Relaxed structures from a DFT study of Co substituting for Si at the coincidence interface of Si-terminated CoSi2(111) with N-terminated wurtzite AlN(000-1)

They can include metastable forms and reference structures, such as a clean host or a free molecule. Learned potentials proposed many of the starting structures, and made any amorphous part.

A periodic cell (Al52Co37N52Si71, net moment 2.1 μB), relaxed in r2SCAN with the first 53 atoms held:
212
Lattice="11.2757 0 0 -5.6379 9.765 0 -1.1469 0.1713 22.6088" pbc="T T T"
Co 1.336 0.037 0.411
Co 5.09 0.062 0.425
Co 3.143 3.246 0.444
Co -0.554 3.274 0.433
Co -2.417 6.636 0.377
Co 5.113 6.554 0.401
Co 3.284 9.759 0.373
Co 6.971 3.286 0.582
Si -0.534 5.492 1.172
Si 3.195 5.456 1.185
Si 1.358 8.713 1.197
Si 5.07 2.213 1.343
Si 8.859 2.172 1.307
Si 6.989 5.485 1.274
Si 5.119 8.709 1.316
Si -2.42 8.757 1.317
Si 1.305 2.182 1.351
N 0.176 6.709 19.482
N 4.488 2.232 19.63
N 7.559 2.936 19.614
N -0.649 3.712 19.625
N 2.351 4.533 19.625
N 5.415 5.24 19.62
N -2.798 5.924 19.609
N 3.19 7.514 19.621
N -2.012 8.928 19.637
N 0.988 9.7 19.614
N 9.715 0.719 19.677
N 1.488 1.466 19.693
N -5.023 8.213 19.681
Al 6.229 1.706 20.177
Al 4.09 4 20.186
Al 7.144 4.7 20.184
Al -1.04 5.482 20.207
Al 1.856 6.281 20.202
Al -0.272 8.388 20.196
Al 3.259 0.918 20.273
Al -1.973 2.517 20.271
Al 1.117 3.248 20.291
Al 4.889 6.96 20.266
Al -3.301 7.631 20.295
Al 2.716 9.279 20.291
Al 0.179 0.21 20.4
Si 0.177 4.501 22.486
Si -5.459 7.832 22.547
Si 2.111 7.807 22.468
Si -1.71 7.852 22.473
Si -1.66 1.294 22.553
Si 2.057 1.276 22.568
Si 5.848 1.311 22.583
Si 3.943 4.515 22.59
Si -3.594 4.557 22.588
Co 0.189 6.721 22.59
Si -2.416 6.544 2.746
Si 1.353 6.523 2.709
Si -0.522 3.219 2.78
Si 3.202 3.217 2.805
Si 6.964 3.231 2.849
Si 5.087 6.51 2.753
Si 3.242 9.749 2.752
Si -4.296 9.755 2.789
Si -0.55 9.777 2.776
Co -0.493 5.43 3.427
Co 3.182 5.413 3.478
Co 6.966 5.445 3.518
Co 1.345 8.674 3.466
Co 1.339 2.122 3.624
Co 5.077 2.136 3.638
Co 8.876 2.123 3.564
Co -2.419 8.69 3.589
Co 5.103 8.663 3.583
Si -2.393 4.348 4.13
Si 1.342 4.296 4.344
Si 5.072 4.342 4.301
Si -0.522 7.582 4.275
Si 3.206 7.576 4.311
Si -0.538 1.036 4.41
Si 6.986 1.043 4.363
Si -4.295 7.599 4.36
Si 3.207 1.049 4.471
Si -0.481 5.362 5.722
Si 8.884 2.028 5.828
Si 3.142 5.36 5.808
Si 6.951 5.418 5.76
Si 1.365 8.643 5.787
Si 1.338 2.029 5.893
Si 5.072 2.09 5.909
Si 5.092 8.645 5.875
Si -2.401 8.652 5.873
Co -2.419 4.279 6.348
Co 5.081 4.348 6.623
Co -0.458 7.505 6.568
Co 3.166 7.527 6.598
Co 1.316 4.198 6.68
Co -4.256 7.56 6.736
Co -0.556 0.981 6.815
Co 7.043 1.004 6.764
Co 3.196 0.978 6.926
Si 7.025 3.236 7.077
Si -2.356 6.398 7.066
Si -0.608 3.205 7.17
Si 5.052 6.5 7.159
Si 3.22 3.22 7.346
Si -0.501 9.661 7.297
Si 1.291 6.33 7.479
Si 3.225 9.56 7.556
Si -4.363 9.614 7.692
Co 1.296 2.004 8.401
Si -2.422 4.286 8.634
Si 5.3 3.718 8.799
Si -0.78 7.451 8.813
Si 3.131 7.128 8.859
Si 6.962 0.515 9.008
Si -4.677 7.493 8.992
Si -0.713 1.086 9.083
Co 7.269 2.77 9.25
Co -0.365 3.641 9.322
Co 5.025 5.865 9.286
Co -2.733 6.39 9.267
Co 3.586 2.422 9.414
Co -1.06 9.662 9.452
Co 1.266 6.324 10.063
Si 7.005 4.929 10.193
Co 2.733 8.903 10.204
Co -4.933 9.501 10.152
Si 9.212 2.517 10.312
Si 1.541 3.425 10.348
Si 5.57 1.812 10.358
Si 3.649 4.467 10.422
Si -0.958 5.496 10.359
Si -2.945 8.218 10.447
Si 2.758 0.794 10.517
Si 4.795 7.744 10.527
Si 0.484 8.486 10.53
N 6.068 1.815 12.133
N 9.246 2.518 12.112
N 7.072 4.85 12.05
N 0.211 0.3 12.203
N 1.132 3.266 12.161
N 4.024 4.169 12.201
N -1.116 5.526 12.167
N 4.939 7.184 12.239
N -3.171 7.854 12.223
N -0.142 8.551 12.24
N 2.756 9.33 12.236
N 3.129 1.022 12.3
N 1.875 6.306 12.261
Al 7.47 3.051 12.627
Al 9.748 0.733 12.697
Al -0.656 3.743 12.665
Al 5.354 5.394 12.71
Al -2.853 6.054 12.689
Al 6.723 0.106 12.803
Al 1.416 1.524 12.843
Al 4.378 2.366 12.78
Al 2.297 4.614 12.827
Al 0.206 6.773 12.802
Al 3.134 7.586 12.771
Al -4.964 8.382 12.781
Al -1.893 9.086 12.832
N 9.727 0.778 14.631
N 7.525 3.031 14.561
N -0.685 3.755 14.583
N 5.378 5.304 14.621
N -2.87 6.021 14.597
N 1.46 1.532 14.721
N 4.476 2.307 14.667
N 2.327 4.529 14.704
N 0.15 6.782 14.689
N 3.208 7.547 14.682
N -4.997 8.292 14.678
N -1.968 9.047 14.698
N 1.036 9.827 14.682
Al 6.225 1.804 15.24
Al -2.002 2.516 15.195
Al 7.107 4.777 15.206
Al -1.141 5.498 15.2
Al 1.911 6.294 15.238
Al 4.951 7.054 15.243
Al -3.28 7.771 15.25
Al 2.787 9.306 15.238
Al 0.167 0.269 15.274
Al 3.195 1.03 15.279
Al 1.03 3.274 15.276
Al 4.071 4.058 15.259
Al -0.246 8.545 15.26
N 6.234 1.76 17.14
N -1.991 2.496 17.113
N 7.12 4.743 17.114
N -1.13 5.472 17.088
N 1.922 6.27 17.12
N 4.951 7.019 17.147
N -3.293 7.737 17.146
N -0.267 8.516 17.132
N 2.775 9.283 17.142
N 0.172 0.243 17.177
N 3.202 0.992 17.173
N 1.047 3.251 17.166
N 4.083 4.02 17.155
Al 0.171 6.743 17.63
Al 4.496 2.255 17.733
Al 7.557 2.987 17.714
Al -0.687 3.738 17.725
Al 2.338 4.526 17.726
Al 5.394 5.269 17.722
Al -2.84 5.983 17.712
Al 3.208 7.527 17.718
Al -2.001 8.989 17.736
Al 1.032 9.753 17.717
Al 9.718 0.746 17.763
Al 1.468 1.492 17.779
Al -5.024 8.255 17.769

A periodic cell (Al52Co36N52Si72), relaxed in r2SCAN with the first 53 atoms held:
212
Lattice="11.2757 0 0 -5.6379 9.765 0 -1.1469 0.1713 22.6088" pbc="T T T"
Co 1.336 0.037 0.411
Co 5.09 0.062 0.425
Co 3.143 3.246 0.444
Co -0.554 3.274 0.433
Co -2.417 6.636 0.377
Co 5.113 6.554 0.401
Co 3.284 9.759 0.373
Co 6.971 3.286 0.582
Si -0.534 5.492 1.172
Si 3.195 5.456 1.185
Si 1.358 8.713 1.197
Si 5.07 2.213 1.343
Si 8.859 2.172 1.307
Si 6.989 5.485 1.274
Si 5.119 8.709 1.316
Si -2.42 8.757 1.317
Si 1.305 2.182 1.351
N 0.176 6.709 19.482
N 4.488 2.232 19.63
N 7.559 2.936 19.614
N -0.649 3.712 19.625
N 2.351 4.533 19.625
N 5.415 5.24 19.62
N -2.798 5.924 19.609
N 3.19 7.514 19.621
N -2.012 8.928 19.637
N 0.988 9.7 19.614
N 9.715 0.719 19.677
N 1.488 1.466 19.693
N -5.023 8.213 19.681
Al 6.229 1.706 20.177
Al 4.09 4 20.186
Al 7.144 4.7 20.184
Al -1.04 5.482 20.207
Al 1.856 6.281 20.202
Al -0.272 8.388 20.196
Al 3.259 0.918 20.273
Al -1.973 2.517 20.271
Al 1.117 3.248 20.291
Al 4.889 6.96 20.266
Al -3.301 7.631 20.295
Al 2.716 9.279 20.291
Al 0.179 0.21 20.4
Si 0.177 4.501 22.486
Si -5.459 7.832 22.547
Si 2.111 7.807 22.468
Si -1.71 7.852 22.473
Si -1.66 1.294 22.553
Si 2.057 1.276 22.568
Si 5.848 1.311 22.583
Si 3.943 4.515 22.59
Si -3.594 4.557 22.588
Co 0.189 6.721 22.59
Si 1.339 6.549 2.714
Si 3.22 9.778 2.749
Si 5.081 0.034 2.775
Si 3.195 3.246 2.799
Si -0.541 3.256 2.776
Si 5.085 6.545 2.756
Si -2.429 6.566 2.75
Si -4.308 9.785 2.785
Si 6.962 3.244 2.852
Co -0.517 5.468 3.436
Co 3.182 5.448 3.453
Co 6.96 5.455 3.499
Co 1.328 8.699 3.473
Co 8.871 2.147 3.58
Co 1.32 2.157 3.625
Co 5.061 2.155 3.648
Co -2.43 8.728 3.599
Co 5.081 8.718 3.588
Si -2.414 4.373 4.184
Si 1.327 4.356 4.298
Si 5.068 4.375 4.283
Si -4.318 7.613 4.305
Si -0.544 7.626 4.3
Si 3.19 7.607 4.311
Si -0.548 1.081 4.438
Si 6.979 1.075 4.375
Si 3.177 1.088 4.466
Si 6.94 5.448 5.747
Si -0.525 5.48 5.73
Si 8.874 2.116 5.842
Si 3.169 5.432 5.758
Si 1.332 8.68 5.797
Si 1.311 2.131 5.886
Si 5.041 2.138 5.917
Si -2.464 8.724 5.902
Si 5.041 8.724 5.881
Co -2.429 4.385 6.428
Co 1.325 4.338 6.581
Co 5.068 4.368 6.607
Co -4.341 7.581 6.599
Co -0.527 7.622 6.62
Co 3.151 7.574 6.603
Co 7.039 1.067 6.785
Co -0.574 1.07 6.971
Co 3.056 1.058 7.031
Si -0.581 3.347 7.081
Si 7.017 3.297 7.085
Si -2.441 6.508 7.136
Si 5.036 6.523 7.143
Si 3.19 3.316 7.314
Si -0.545 9.78 7.298
Si 1.295 6.41 7.456
Si -4.412 9.504 7.614
Si 3.18 9.571 7.55
Si -2.334 4.07 8.719
Si 5.278 3.687 8.767
Si 3.171 7.144 8.862
Si -4.487 7.25 8.905
Si -0.629 7.285 8.884
Si 6.954 0.477 9.013
Si 1.473 1.62 9.032
Co 7.222 2.704 9.236
Co -0.388 2.914 9.22
Si 10.397 0.556 9.272
Co 5.019 5.825 9.254
Co -2.515 6.177 9.343
Co 3.592 2.342 9.354
Co -0.916 9.538 9.466
Co 2.893 8.999 10.143
Co -4.72 9.328 10.061
Si 7.025 4.863 10.166
Co 1.405 6.311 10.173
Si 9.057 2.175 10.342
Si -0.7 5.24 10.299
Si 5.556 1.766 10.369
Si 1.319 3.71 10.39
Si 3.609 4.396 10.379
Si 4.925 7.715 10.467
Si -2.84 8.054 10.453
Si 2.982 0.638 10.581
Si 0.639 8.405 10.552
N 7.084 4.786 12.035
N 6.072 1.76 12.14
N 9.226 2.424 12.122
N -1.046 5.391 12.117
N 0.254 0.237 12.206
N 1.115 3.268 12.171
N 4.014 4.114 12.168
N 4.983 7.149 12.197
N -3.096 7.759 12.241
N -0.081 8.491 12.243
N 2.786 9.28 12.235
N 3.183 0.954 12.329
N 1.928 6.265 12.256
Al 7.469 2.998 12.637
Al -2.795 5.953 12.649
Al 9.784 0.66 12.715
Al -0.677 3.648 12.717
Al 5.365 5.348 12.673
Al 1.446 1.489 12.799
Al 4.401 2.328 12.795
Al 0.236 6.698 12.777
Al 3.185 7.547 12.754
Al -4.903 8.322 12.765
Al -1.835 9.006 12.849
Al 1.116 9.824 12.815
Al 2.321 4.574 12.853
N 9.752 0.732 14.64
N 7.536 2.988 14.567
N -0.681 3.699 14.609
N 5.391 5.265 14.596
N -2.837 5.963 14.575
N 1.486 1.503 14.692
N 4.494 2.277 14.674
N 2.345 4.494 14.714
N 0.17 6.731 14.673
N 3.234 7.509 14.67
N -4.966 8.246 14.668
N -1.94 9.003 14.706
N 1.061 9.789 14.689
Al 6.239 1.765 15.248
Al -1.996 2.465 15.212
Al 7.123 4.741 15.194
Al -1.122 5.454 15.206
Al 1.931 6.263 15.238
Al 4.976 7.018 15.233
Al -3.252 7.719 15.238
Al 2.811 9.265 15.242
Al 0.199 0.23 15.259
Al 3.213 0.992 15.273
Al 1.048 3.231 15.279
Al 4.092 4.029 15.265
Al -0.22 8.499 15.259
N 6.242 1.738 17.143
N -1.985 2.47 17.122
N 7.128 4.723 17.107
N -1.118 5.45 17.09
N 1.933 6.25 17.119
N 4.963 6.998 17.14
N -3.279 7.711 17.139
N -0.252 8.491 17.13
N 2.788 9.259 17.143
N 0.189 0.221 17.168
N 3.212 0.97 17.168
N 1.058 3.227 17.166
N 4.094 4.002 17.157
Al 0.181 6.722 17.634
Al 4.503 2.235 17.734
Al 7.563 2.969 17.716
Al -0.678 3.716 17.727
Al 2.347 4.508 17.726
Al 5.405 5.252 17.723
Al -2.83 5.962 17.712
Al 3.22 7.507 17.72
Al -1.991 8.968 17.733
Al 1.043 9.732 17.718
Al 9.731 0.723 17.764
Al 1.479 1.47 17.782
Al -5.01 8.235 17.765

A periodic cell (Al52Co37N52Si71, net moment 1.1 μB), relaxed in r2SCAN with the first 53 atoms held:
212
Lattice="11.2757 0 0 -5.6379 9.765 0 -1.1469 0.1713 22.6088" pbc="T T T"
Co 1.336 0.037 0.411
Co 5.09 0.062 0.425
Co 3.143 3.246 0.444
Co -0.554 3.274 0.433
Co -2.417 6.636 0.377
Co 5.113 6.554 0.401
Co 3.284 9.759 0.373
Co 6.971 3.286 0.582
Si -0.534 5.492 1.172
Si 3.195 5.456 1.185
Si 1.358 8.713 1.197
Si 5.07 2.213 1.343
Si 8.859 2.172 1.307
Si 6.989 5.485 1.274
Si 5.119 8.709 1.316
Si -2.42 8.757 1.317
Si 1.305 2.182 1.351
N 0.176 6.709 19.482
N 4.488 2.232 19.63
N 7.559 2.936 19.614
N -0.649 3.712 19.625
N 2.351 4.533 19.625
N 5.415 5.24 19.62
N -2.798 5.924 19.609
N 3.19 7.514 19.621
N -2.012 8.928 19.637
N 0.988 9.7 19.614
N 9.715 0.719 19.677
N 1.488 1.466 19.693
N -5.023 8.213 19.681
Al 6.229 1.706 20.177
Al 4.09 4 20.186
Al 7.144 4.7 20.184
Al -1.04 5.482 20.207
Al 1.856 6.281 20.202
Al -0.272 8.388 20.196
Al 3.259 0.918 20.273
Al -1.973 2.517 20.271
Al 1.117 3.248 20.291
Al 4.889 6.96 20.266
Al -3.301 7.631 20.295
Al 2.716 9.279 20.291
Al 0.179 0.21 20.4
Si 0.177 4.501 22.486
Si -5.459 7.832 22.547
Si 2.111 7.807 22.468
Si -1.71 7.852 22.473
Si -1.66 1.294 22.553
Si 2.057 1.276 22.568
Si 5.848 1.311 22.583
Si 3.943 4.515 22.59
Si -3.594 4.557 22.588
Co 0.189 6.721 22.59
Si 1.345 6.544 2.713
Si -2.429 6.552 2.748
Si 5.089 0.025 2.78
Si -0.54 3.238 2.777
Si 3.19 3.238 2.807
Si 5.087 6.547 2.76
Si -4.309 9.781 2.793
Si 3.239 9.772 2.753
Si 6.957 3.255 2.852
Co -0.508 5.445 3.428
Co 3.184 5.451 3.446
Co 6.95 5.47 3.537
Co 1.353 8.693 3.484
Co 1.315 2.149 3.648
Co 8.864 2.142 3.568
Co 5.064 2.155 3.631
Co -2.431 8.707 3.571
Co 5.093 8.705 3.611
Si -2.409 4.363 4.167
Si 1.334 4.332 4.324
Si 5.059 4.361 4.293
Si -0.534 7.612 4.26
Si 3.216 7.604 4.348
Si 6.974 1.077 4.375
Si -4.309 7.635 4.38
Si -0.558 1.079 4.462
Si 3.185 1.073 4.466
Si -0.505 5.427 5.722
Si 3.158 5.436 5.713
Si 8.844 2.123 5.829
Si 6.896 5.476 5.796
Si -2.42 8.672 5.845
Si 1.37 8.678 5.808
Si 5.036 2.119 5.912
Si 5.082 8.715 5.93
Si 1.329 2.094 5.968
Co -2.459 4.366 6.399
Co -0.495 7.562 6.53
Co 4.966 4.348 6.612
Co 1.355 4.336 6.671
Co 3.193 7.528 6.684
Co 7.021 1.066 6.768
Co -4.286 7.657 6.754
Co 3.169 0.975 6.865
Co -0.625 1.078 6.919
Si -0.6 3.344 7.115
Si 6.935 3.321 7.09
Si -2.386 6.477 7.118
Si 5.131 6.514 7.269
Si -0.528 9.689 7.285
Si 3.185 3.103 7.499
Si 1.25 6.524 7.459
Si 3.159 9.619 7.59
Si -4.359 9.778 7.762
Co 3.127 5.327 8.143
Si -2.453 4.239 8.71
Si -0.672 7.44 8.823
Si 5.201 4.042 8.911
Si 6.846 0.675 9.024
Si -4.533 7.547 9.027
Si 3.18 7.462 8.98
Si 1.311 4.338 9.052
Si -0.794 0.813 9.2
Co 7.103 2.888 9.243
Co -0.6 3.112 9.29
Co -2.591 6.385 9.323
Co 5.051 6.191 9.436
Co -0.997 9.654 9.465
Co 3.392 3.213 9.933
Co 1.274 6.52 9.874
Si 7.014 5.048 10.207
Co 2.886 9.35 10.183
Co -4.698 9.704 10.23
Si -0.785 5.345 10.258
Si 5.407 1.971 10.392
Si 8.895 2.168 10.351
Si -2.817 8.309 10.439
Si 1.175 2.452 10.471
Si 4.921 8.132 10.522
Si 0.565 8.558 10.538
Si 3.065 1.013 10.589
N 7.085 4.865 12.04
N 6.073 1.813 12.142
N 9.172 2.443 12.123
N -1.04 5.427 12.077
N 1.926 6.246 12.12
N 4.962 7.21 12.12
N 1.04 3.088 12.181
N 4.038 4.018 12.183
N -3.089 7.849 12.204
N -0.075 8.534 12.24
N 2.779 9.313 12.247
N 0.248 0.23 12.291
N 3.228 1 12.396
Al 2.331 4.505 12.629
Al 5.288 5.33 12.602
Al -2.787 6.026 12.63
Al 7.439 3.058 12.652
Al -0.7 3.651 12.672
Al 0.268 6.714 12.721
Al 3.15 7.534 12.706
Al 6.748 0.118 12.813
Al 9.765 0.698 12.752
Al -4.9 8.306 12.807
Al 1.484 1.421 12.938
Al 4.428 2.361 12.882
Al -1.818 9.056 12.867
N 7.527 3.016 14.577
N -0.694 3.714 14.582
N 2.316 4.487 14.607
N 5.375 5.289 14.564
N -2.838 5.994 14.557
N 0.174 6.744 14.629
N 3.22 7.512 14.633
N 9.746 0.747 14.664
N 4.506 2.271 14.749
N -4.972 8.243 14.689
N -1.938 9.009 14.724
N 1.059 9.809 14.691
N 1.492 1.481 14.785
Al -2.002 2.491 15.211
Al 4.061 4.047 15.214
Al 7.106 4.772 15.175
Al -1.119 5.47 15.178
Al 1.926 6.239 15.184
Al 4.956 7.015 15.221
Al 2.802 9.264 15.234
Al 0.185 0.225 15.296
Al 3.232 0.992 15.32
Al 6.247 1.781 15.273
Al 1.045 3.251 15.252
Al -3.249 7.73 15.252
Al -0.21 8.502 15.25
N -1.985 2.481 17.124
N 4.082 4.015 17.136
N 7.123 4.737 17.098
N -1.12 5.459 17.074
N 1.93 6.247 17.088
N 4.954 7.002 17.134
N -3.281 7.716 17.148
N -0.248 8.49 17.127
N 2.785 9.257 17.139
N 0.18 0.219 17.191
N 3.217 0.968 17.202
N 6.251 1.743 17.164
N 1.055 3.238 17.155
Al 0.185 6.722 17.624
Al 4.504 2.25 17.726
Al 7.564 2.982 17.714
Al -0.677 3.726 17.719
Al 2.345 4.512 17.717
Al 5.395 5.255 17.712
Al -2.831 5.965 17.707
Al 3.212 7.504 17.71
Al -1.986 8.967 17.737
Al 1.043 9.734 17.717
Al 9.723 0.727 17.763
Al 1.477 1.477 17.776
Al -5.017 8.233 17.767

A periodic cell (Al52Co37N52Si71, net moment 0.7 μB), relaxed in r2SCAN with the first 53 atoms held:
212
Lattice="11.2757 0 0 -5.6379 9.765 0 -1.1469 0.1713 22.6088" pbc="T T T"
Co 1.336 0.037 0.411
Co 5.09 0.062 0.425
Co 3.143 3.246 0.444
Co -0.554 3.274 0.433
Co -2.417 6.636 0.377
Co 5.113 6.554 0.401
Co 3.284 9.759 0.373
Co 6.971 3.286 0.582
Si -0.534 5.492 1.172
Si 3.195 5.456 1.185
Si 1.358 8.713 1.197
Si 5.07 2.213 1.343
Si 8.859 2.172 1.307
Si 6.989 5.485 1.274
Si 5.119 8.709 1.316
Si -2.42 8.757 1.317
Si 1.305 2.182 1.351
N 0.176 6.709 19.482
N 4.488 2.232 19.63
N 7.559 2.936 19.614
N -0.649 3.712 19.625
N 2.351 4.533 19.625
N 5.415 5.24 19.62
N -2.798 5.924 19.609
N 3.19 7.514 19.621
N -2.012 8.928 19.637
N 0.988 9.7 19.614
N 9.715 0.719 19.677
N 1.488 1.466 19.693
N -5.023 8.213 19.681
Al 6.229 1.706 20.177
Al 4.09 4 20.186
Al 7.144 4.7 20.184
Al -1.04 5.482 20.207
Al 1.856 6.281 20.202
Al -0.272 8.388 20.196
Al 3.259 0.918 20.273
Al -1.973 2.517 20.271
Al 1.117 3.248 20.291
Al 4.889 6.96 20.266
Al -3.301 7.631 20.295
Al 2.716 9.279 20.291
Al 0.179 0.21 20.4
Si 0.177 4.501 22.486
Si -5.459 7.832 22.547
Si 2.111 7.807 22.468
Si -1.71 7.852 22.473
Si -1.66 1.294 22.553
Si 2.057 1.276 22.568
Si 5.848 1.311 22.583
Si 3.943 4.515 22.59
Si -3.594 4.557 22.588
Co 0.189 6.721 22.59
Si -2.42 6.574 2.745
Si 1.349 6.561 2.712
Si 1.344 0.028 2.797
Si 5.086 0.032 2.79
Si -0.531 3.26 2.775
Si 3.196 3.266 2.803
Si 6.97 3.275 2.85
Si 5.102 6.563 2.756
Si 3.248 9.782 2.759
Co -0.507 5.474 3.424
Co 3.196 5.485 3.457
Co 6.974 5.499 3.531
Co 1.357 8.705 3.489
Co 1.327 2.17 3.638
Co 5.069 2.175 3.606
Co 8.88 2.157 3.566
Co -2.431 8.714 3.616
Co 5.113 8.715 3.599
Si -2.399 4.384 4.169
Si 1.347 4.374 4.299
Si 5.076 4.394 4.26
Si -0.524 7.626 4.303
Si -0.538 1.09 4.449
Si 6.978 1.096 4.353
Si -4.306 7.64 4.421
Si 3.227 7.629 4.363
Si 3.199 1.095 4.468
Si -0.496 5.458 5.713
Si 8.876 2.139 5.833
Si 3.196 5.487 5.774
Si 6.931 5.509 5.798
Si 1.375 8.7 5.815
Si 1.335 2.128 5.943
Si 5.07 2.165 5.869
Si -2.45 8.703 5.921
Si 5.106 8.706 5.875
Co -2.414 4.376 6.398
Co 5.064 4.397 6.538
Co 1.358 4.395 6.606
Co -0.471 7.578 6.607
Co 7 1.129 6.725
Co 3.231 7.616 6.708
Co -0.577 1.063 6.91
Co 3.203 1.065 6.866
Co -4.348 7.617 6.884
Si -0.561 3.341 7.134
Si 6.981 3.352 7.086
Si -2.391 6.482 7.13
Si 3.219 3.288 7.266
Si -0.518 9.743 7.271
Si 5.012 6.391 7.528
Si 1.354 6.492 7.487
Si 3.096 9.731 7.559
Si 1.41 0.058 7.823
Co 5.007 8.637 8.291
Si -2.464 4.24 8.706
Si 5.127 4.174 8.822
Si 1.447 4.284 8.903
Si -0.719 7.437 8.857
Si 6.855 0.722 8.977
Si 3.08 7.477 8.976
Si -4.579 7.472 9.227
Si -0.736 0.984 9.252
Co 7.024 2.989 9.268
Co -0.559 3.248 9.325
Co -2.618 6.369 9.327
Co 3.379 2.748 9.442
Co -0.942 9.657 9.461
Co 4.862 6.332 9.93
Co 1.573 6.246 10.132
Co 2.769 9.399 10.115
Co -4.659 9.733 10.152
Si 8.873 2.244 10.315
Si 6.969 5.05 10.279
Si -0.772 5.345 10.284
Si 5.41 1.939 10.363
Si 1.199 2.415 10.406
Si 3.496 4.643 10.517
Si -2.816 8.282 10.457
Si 0.65 8.484 10.505
Si 3.015 0.87 10.59
N 6.035 1.813 12.135
N 9.155 2.43 12.105
N 7.077 4.824 12.095
N -1.049 5.424 12.098
N 4.957 6.994 12.097
N 0.218 0.182 12.212
N 1.05 3.059 12.155
N 3.939 4.109 12.227
N 1.891 6.196 12.215
N -3.099 7.815 12.204
N -0.078 8.499 12.202
N 2.776 9.271 12.17
N 3.206 0.977 12.381
Al -0.712 3.623 12.647
Al 3.227 7.489 12.629
Al -5.012 8.216 12.649
Al 9.758 0.655 12.682
Al 7.435 3.026 12.662
Al 5.321 5.326 12.734
Al -2.799 6.005 12.655
Al 2.205 4.472 12.829
Al 0.23 6.715 12.76
Al 1.109 9.843 12.781
Al 1.439 1.357 12.903
Al 4.383 2.342 12.854
Al -1.832 9.027 12.855
N 9.732 0.722 14.62
N 7.521 2.988 14.582
N -0.699 3.692 14.57
N 5.37 5.229 14.644
N -2.846 5.969 14.573
N 3.215 7.492 14.607
N -5 8.21 14.617
N 4.48 2.268 14.719
N 2.294 4.457 14.699
N 0.162 6.731 14.653
N -1.948 8.993 14.712
N 1.046 9.789 14.664
N 1.47 1.452 14.759
Al -2.007 2.456 15.195
Al 7.113 4.739 15.205
Al -1.129 5.447 15.187
Al 1.922 6.249 15.206
Al 4.948 6.998 15.208
Al -3.283 7.719 15.218
Al 2.795 9.242 15.207
Al 0.166 0.179 15.255
Al 3.209 0.972 15.302
Al 6.232 1.759 15.256
Al 1.011 3.201 15.282
Al 4.055 4.016 15.277
Al -0.225 8.494 15.253
N -1.99 2.463 17.114
N 7.125 4.72 17.116
N -1.123 5.444 17.08
N 1.927 6.242 17.099
N 4.948 6.991 17.131
N -3.294 7.708 17.13
N -0.257 8.484 17.127
N 2.777 9.247 17.124
N 0.172 0.201 17.168
N 3.207 0.959 17.189
N 6.238 1.73 17.151
N 1.042 3.215 17.17
N 4.074 3.995 17.168
Al 0.179 6.715 17.626
Al 4.497 2.23 17.735
Al 7.56 2.965 17.713
Al -0.689 3.711 17.725
Al 2.332 4.5 17.724
Al 5.393 5.247 17.715
Al -2.835 5.961 17.705
Al 3.211 7.499 17.71
Al -1.998 8.957 17.73
Al 1.039 9.725 17.714
Al 9.719 0.713 17.754
Al 1.466 1.456 17.775
Al -5.024 8.222 17.761
